Relaxed structures from a DFT study of SiBrCl2 adsorbed on Mo/Si-terminated tetragonal MoSi2(110)

They can include metastable forms and reference structures, such as a clean host or a free molecule. Learned potentials proposed many of the starting structures, and made any amorphous part.

A slab (BrCl2Mo28Si57), relaxed in rev-vdW-DF2 with the first 42 atoms held:
88
Lattice="12.0174 0 0 -6.0044 10.4182 0 0 0 25" pbc="T T F"
Si 10.746 0.245 6
Mo 8.155 0.744 6
Si 5.564 1.243 6
Si 3.021 1.733 6
Mo 0.43 2.232 6
Si 9.857 2.732 6
Si 7.314 3.222 6
Mo 4.723 3.721 6
Si 2.132 4.22 6
Si -0.411 4.71 6
Mo -3.002 5.209 6
Si 6.424 5.708 6
Si 3.881 6.198 6
Mo 1.29 6.697 6
Si -1.301 7.197 6
Si -3.844 7.686 6
Mo 5.583 8.186 6
Si 2.992 8.685 6
Si 0.449 9.175 6
Mo -2.142 9.674 6
Si -4.733 10.173 6
Mo 0 0 8.274
Si 9.426 0.499 8.274
Si 6.884 0.989 8.274
Mo 4.293 1.488 8.274
Si 1.702 1.988 8.274
Si -0.841 2.477 8.274
Mo 8.585 2.977 8.274
Si 5.994 3.476 8.274
Si 3.451 3.966 8.274
Mo 0.86 4.465 8.274
Si -1.731 4.964 8.274
Si 7.744 5.454 8.274
Mo 5.153 5.953 8.274
Si 2.562 6.452 8.274
Si 0.019 6.942 8.274
Mo -2.572 7.441 8.274
Si 6.854 7.941 8.274
Si 4.312 8.431 8.274
Mo 1.721 8.93 8.274
Si -0.871 9.429 8.274
Si -3.413 9.919 8.274
Mo 8.153 0.728 10.532
Mo 4.734 3.722 10.514
Mo 9.015 5.206 10.521
Si 3.916 6.185 10.518
Mo 1.282 6.699 10.498
Si -1.325 7.198 10.535
Mo 5.582 8.171 10.539
Mo -2.146 9.669 10.514
Si 10.749 0.255 10.577
Si 5.566 1.237 10.566
Si 3.019 1.73 10.573
Mo 0.434 2.262 10.55
Si 9.859 2.729 10.584
Si 7.316 3.215 10.572
Si 2.138 4.224 10.56
Si -0.421 4.717 10.569
Si 6.441 5.699 10.582
Si -3.856 7.689 10.573
Si 2.994 8.696 10.574
Si 0.443 9.177 10.579
Si -4.737 10.179 10.575
Si 2.631 6.488 12.602
Mo 0.004 0.018 12.729
Mo 4.296 1.479 12.718
Mo 8.583 2.972 12.725
Si -0.068 6.935 12.714
Mo -2.59 7.429 12.712
Si 9.386 0.505 12.848
Si 6.907 0.995 12.844
Si 5.975 3.453 12.833
Si 3.464 3.9 12.782
Mo 0.932 4.583 12.802
Si 7.766 5.445 12.841
Mo 5.104 5.932 12.774
Si 4.359 8.477 12.835
Mo 1.699 8.87 12.779
Si -0.916 9.424 12.823
Si -3.396 9.903 12.834
Si 1.676 2 12.874
Si -0.789 2.506 12.89
Si -1.766 4.962 12.871
Si 6.801 7.944 12.873
Si 1.604 5.599 14.978
Cl 1.47 7.923 15.231
Br 4.157 5.777 15.362
Cl 1.097 5.137 16.946

A slab (BrCl2Mo28Si57), relaxed in rev-vdW-DF2 with the first 42 atoms held:
88
Lattice="12.0174 0 0 -6.0044 10.4182 0 0 0 25" pbc="T T F"
Si 10.746 0.245 6
Mo 8.155 0.744 6
Si 5.564 1.243 6
Si 3.021 1.733 6
Mo 0.43 2.232 6
Si 9.857 2.732 6
Si 7.314 3.222 6
Mo 4.723 3.721 6
Si 2.132 4.22 6
Si -0.411 4.71 6
Mo -3.002 5.209 6
Si 6.424 5.708 6
Si 3.881 6.198 6
Mo 1.29 6.697 6
Si -1.301 7.197 6
Si -3.844 7.686 6
Mo 5.583 8.186 6
Si 2.992 8.685 6
Si 0.449 9.175 6
Mo -2.142 9.674 6
Si -4.733 10.173 6
Mo 0 0 8.274
Si 9.426 0.499 8.274
Si 6.884 0.989 8.274
Mo 4.293 1.488 8.274
Si 1.702 1.988 8.274
Si -0.841 2.477 8.274
Mo 8.585 2.977 8.274
Si 5.994 3.476 8.274
Si 3.451 3.966 8.274
Mo 0.86 4.465 8.274
Si -1.731 4.964 8.274
Si 7.744 5.454 8.274
Mo 5.153 5.953 8.274
Si 2.562 6.452 8.274
Si 0.019 6.942 8.274
Mo -2.572 7.441 8.274
Si 6.854 7.941 8.274
Si 4.312 8.431 8.274
Mo 1.721 8.93 8.274
Si -0.871 9.429 8.274
Si -3.413 9.919 8.274
Mo 8.153 0.726 10.533
Mo 0.433 2.254 10.545
Mo 4.728 3.716 10.512
Mo 9.009 5.208 10.514
Si 3.901 6.192 10.536
Mo 1.291 6.698 10.51
Si -1.322 7.198 10.535
Mo 5.583 8.186 10.522
Mo -2.144 9.673 10.518
Si 10.748 0.25 10.577
Si 5.565 1.239 10.572
Si 3.02 1.734 10.582
Si 9.857 2.727 10.58
Si 7.316 3.213 10.568
Si 2.147 4.221 10.562
Si -0.425 4.716 10.562
Si 6.431 5.704 10.568
Si -3.853 7.689 10.569
Si 2.995 8.685 10.583
Si 0.446 9.174 10.581
Si -4.735 10.182 10.577
Mo 0.003 0.015 12.732
Mo 4.297 1.483 12.729
Mo 8.581 2.966 12.724
Mo 5.156 5.94 12.712
Si 2.621 6.426 12.715
Si -0.048 6.941 12.715
Mo -2.583 7.43 12.711
Si 9.392 0.497 12.841
Si 6.911 0.975 12.842
Si 5.98 3.472 12.824
Si 3.491 3.949 12.837
Mo 0.876 4.548 12.759
Si -1.773 4.957 12.841
Si 7.772 5.443 12.831
Si 6.818 7.947 12.843
Si 4.359 8.434 12.834
Mo 1.708 8.869 12.782
Si -0.915 9.432 12.826
Si -3.391 9.914 12.836
Si 1.67 2.021 12.879
Si -0.796 2.496 12.881
Si 1.018 5.326 15.101
Br 1.522 7.949 15.339
Cl 2.595 4.777 16.369
Cl -0.648 5.397 16.371

A slab (BrCl2Mo28Si57), relaxed in rev-vdW-DF2 with the first 42 atoms held:
88
Lattice="12.0174 0 0 -6.0044 10.4182 0 0 0 25" pbc="T T F"
Si 10.746 0.245 6
Mo 8.155 0.744 6
Si 5.564 1.243 6
Si 3.021 1.733 6
Mo 0.43 2.232 6
Si 9.857 2.732 6
Si 7.314 3.222 6
Mo 4.723 3.721 6
Si 2.132 4.22 6
Si -0.411 4.71 6
Mo -3.002 5.209 6
Si 6.424 5.708 6
Si 3.881 6.198 6
Mo 1.29 6.697 6
Si -1.301 7.197 6
Si -3.844 7.686 6
Mo 5.583 8.186 6
Si 2.992 8.685 6
Si 0.449 9.175 6
Mo -2.142 9.674 6
Si -4.733 10.173 6
Mo 0 0 8.274
Si 9.426 0.499 8.274
Si 6.884 0.989 8.274
Mo 4.293 1.488 8.274
Si 1.702 1.988 8.274
Si -0.841 2.477 8.274
Mo 8.585 2.977 8.274
Si 5.994 3.476 8.274
Si 3.451 3.966 8.274
Mo 0.86 4.465 8.274
Si -1.731 4.964 8.274
Si 7.744 5.454 8.274
Mo 5.153 5.953 8.274
Si 2.562 6.452 8.274
Si 0.019 6.942 8.274
Mo -2.572 7.441 8.274
Si 6.854 7.941 8.274
Si 4.312 8.431 8.274
Mo 1.721 8.93 8.274
Si -0.871 9.429 8.274
Si -3.413 9.919 8.274
Mo 8.153 0.744 10.52
Mo 0.42 2.237 10.512
Si 7.333 3.218 10.543
Mo 4.733 3.719 10.499
Si 2.095 4.22 10.521
Mo -3 5.207 10.521
Mo 1.284 6.686 10.536
Mo 5.58 8.165 10.528
Mo -2.137 9.697 10.548
Si 10.744 0.235 10.562
Si 5.574 1.246 10.568
Si 3.017 1.738 10.561
Si 9.864 2.725 10.57
Si -0.427 4.711 10.586
Si 6.434 5.708 10.578
Si 3.883 6.209 10.571
Si -1.299 7.204 10.584
Si -3.839 7.686 10.574
Si 2.991 8.688 10.574
Si 0.445 9.175 10.585
Si -4.732 10.165 10.567
Si 3.416 4.037 12.603
Mo 8.594 2.963 12.712
Si 6.056 3.445 12.738
Mo -2.567 7.447 12.731
Mo 1.719 8.939 12.729
Mo 6.01 10.404 12.709
Si 9.417 0.5 12.827
Mo 4.25 1.62 12.804
Si 1.662 1.916 12.776
Si -0.807 2.448 12.841
Mo 0.906 4.426 12.774
Si -1.758 4.961 12.85
Si 7.796 5.45 12.835
Mo 5.155 5.903 12.775
Si 2.529 6.505 12.829
Si 6.834 7.944 12.828
Si 4.339 8.419 12.84
Si 6.907 0.991 12.86
Si 0.054 6.929 12.875
Si -0.906 9.469 12.894
Si -3.384 9.907 12.871
Si 3.836 2.765 14.986
Cl 1.77 3.846 15.254
Br 4.989 5.019 15.363
Cl 4.006 2.089 16.95

A slab (BrCl2Mo28Si57), relaxed in rev-vdW-DF2 with the first 42 atoms held:
88
Lattice="12.0174 0 0 -6.0044 10.4182 0 0 0 25" pbc="T T F"
Si 10.746 0.245 6
Mo 8.155 0.744 6
Si 5.564 1.243 6
Si 3.021 1.733 6
Mo 0.43 2.232 6
Si 9.857 2.732 6
Si 7.314 3.222 6
Mo 4.723 3.721 6
Si 2.132 4.22 6
Si -0.411 4.71 6
Mo -3.002 5.209 6
Si 6.424 5.708 6
Si 3.881 6.198 6
Mo 1.29 6.697 6
Si -1.301 7.197 6
Si -3.844 7.686 6
Mo 5.583 8.186 6
Si 2.992 8.685 6
Si 0.449 9.175 6
Mo -2.142 9.674 6
Si -4.733 10.173 6
Mo 0 0 8.274
Si 9.426 0.499 8.274
Si 6.884 0.989 8.274
Mo 4.293 1.488 8.274
Si 1.702 1.988 8.274
Si -0.841 2.477 8.274
Mo 8.585 2.977 8.274
Si 5.994 3.476 8.274
Si 3.451 3.966 8.274
Mo 0.86 4.465 8.274
Si -1.731 4.964 8.274
Si 7.744 5.454 8.274
Mo 5.153 5.953 8.274
Si 2.562 6.452 8.274
Si 0.019 6.942 8.274
Mo -2.572 7.441 8.274
Si 6.854 7.941 8.274
Si 4.312 8.431 8.274
Mo 1.721 8.93 8.274
Si -0.871 9.429 8.274
Si -3.413 9.919 8.274
Mo 8.148 0.733 10.536
Mo 0.427 2.211 10.528
Mo 4.728 3.744 10.549
Mo 9.014 5.208 10.52
Mo 1.282 6.702 10.515
Si -3.822 7.682 10.538
Mo 5.595 8.184 10.496
Si 2.951 8.686 10.513
Mo -2.141 9.672 10.523
Si 10.748 0.256 10.572
Si 5.565 1.25 10.585
Si 3.026 1.733 10.575
Si 9.856 2.735 10.574
Si 7.309 3.222 10.585
Si 2.133 4.211 10.569
Si -0.412 4.7 10.564
Si 6.434 5.711 10.57
Si 3.878 6.202 10.563
Si -1.291 7.19 10.57
Si 0.43 9.177 10.587
Si -4.725 10.174 10.581
Si 4.262 8.498 12.582
Mo 4.296 1.495 12.732
Mo 8.583 2.986 12.727
Mo 0.857 4.447 12.711
Mo -2.561 7.427 12.711
Si 6.928 7.906 12.723
Si 9.394 0.552 12.828
Si 1.68 1.985 12.828
Si -0.816 2.463 12.84
Si -1.74 4.964 12.829
Mo 5.118 6.095 12.805
Si 2.523 6.383 12.784
Si 0.058 6.913 12.846
Mo 1.764 8.892 12.772
Si -3.365 9.914 12.841
Mo 6.009 10.359 12.78
Si 6.919 0.975 12.876
Si 5.96 3.513 12.893
Si 3.484 3.96 12.872
Si 7.771 5.455 12.861
Si -0.901 9.428 12.85
Si 4.763 7.322 14.97
Cl 5.807 9.406 15.238
Cl 2.675 8.355 15.255
Br 5.03 6.613 17.095

A slab (BrCl2Mo28Si57), relaxed in rev-vdW-DF2 with the first 42 atoms held:
88
Lattice="12.0174 0 0 -6.0044 10.4182 0 0 0 25" pbc="T T F"
Si 10.746 0.245 6
Mo 8.155 0.744 6
Si 5.564 1.243 6
Si 3.021 1.733 6
Mo 0.43 2.232 6
Si 9.857 2.732 6
Si 7.314 3.222 6
Mo 4.723 3.721 6
Si 2.132 4.22 6
Si -0.411 4.71 6
Mo -3.002 5.209 6
Si 6.424 5.708 6
Si 3.881 6.198 6
Mo 1.29 6.697 6
Si -1.301 7.197 6
Si -3.844 7.686 6
Mo 5.583 8.186 6
Si 2.992 8.685 6
Si 0.449 9.175 6
Mo -2.142 9.674 6
Si -4.733 10.173 6
Mo 0 0 8.274
Si 9.426 0.499 8.274
Si 6.884 0.989 8.274
Mo 4.293 1.488 8.274
Si 1.702 1.988 8.274
Si -0.841 2.477 8.274
Mo 8.585 2.977 8.274
Si 5.994 3.476 8.274
Si 3.451 3.966 8.274
Mo 0.86 4.465 8.274
Si -1.731 4.964 8.274
Si 7.744 5.454 8.274
Mo 5.153 5.953 8.274
Si 2.562 6.452 8.274
Si 0.019 6.942 8.274
Mo -2.572 7.441 8.274
Si 6.854 7.941 8.274
Si 4.312 8.431 8.274
Mo 1.721 8.93 8.274
Si -0.871 9.429 8.274
Si -3.413 9.919 8.274
Mo 8.156 0.732 10.532
Mo 0.434 2.249 10.53
Mo 4.733 3.724 10.524
Mo 9.01 5.212 10.532
Si 3.895 6.196 10.529
Mo 1.268 6.699 10.493
Mo 5.589 8.178 10.524
Mo -2.137 9.67 10.515
Si 10.751 0.256 10.566
Si 5.574 1.24 10.572
Si 3.026 1.724 10.569
Si 9.855 2.736 10.574
Si 7.312 3.22 10.583
Si 2.129 4.214 10.563
Si -0.421 4.71 10.575
Si 6.435 5.707 10.575
Si -1.31 7.197 10.564
Si -3.848 7.688 10.58
Si 2.989 8.69 10.562
Si 0.443 9.176 10.578
Si -4.728 10.172 10.564
Si 2.538 6.443 12.615
Mo 0.014 0.016 12.714
Mo 4.305 1.47 12.719
Mo 8.587 2.985 12.729
Mo -2.576 7.438 12.725
Si 9.419 0.538 12.83
Si 1.695 1.968 12.821
Si -0.814 2.48 12.838
Si 3.487 3.896 12.791
Mo 0.913 4.485 12.778
Si -1.744 4.971 12.849
Mo 5.038 5.987 12.791
Si 0.009 6.949 12.805
Si 4.371 8.494 12.779
Mo 1.769 8.88 12.778
Si -0.884 9.408 12.839
Si -3.384 9.908 12.827
Si 6.925 0.99 12.856
Si 5.96 3.487 12.884
Si 7.745 5.458 12.865
Si 6.821 7.951 12.875
Si 3.906 6.325 15.005
Cl 2.582 8.234 15.26
Br 1.816 4.835 15.364
Cl 4.612 6.25 16.959
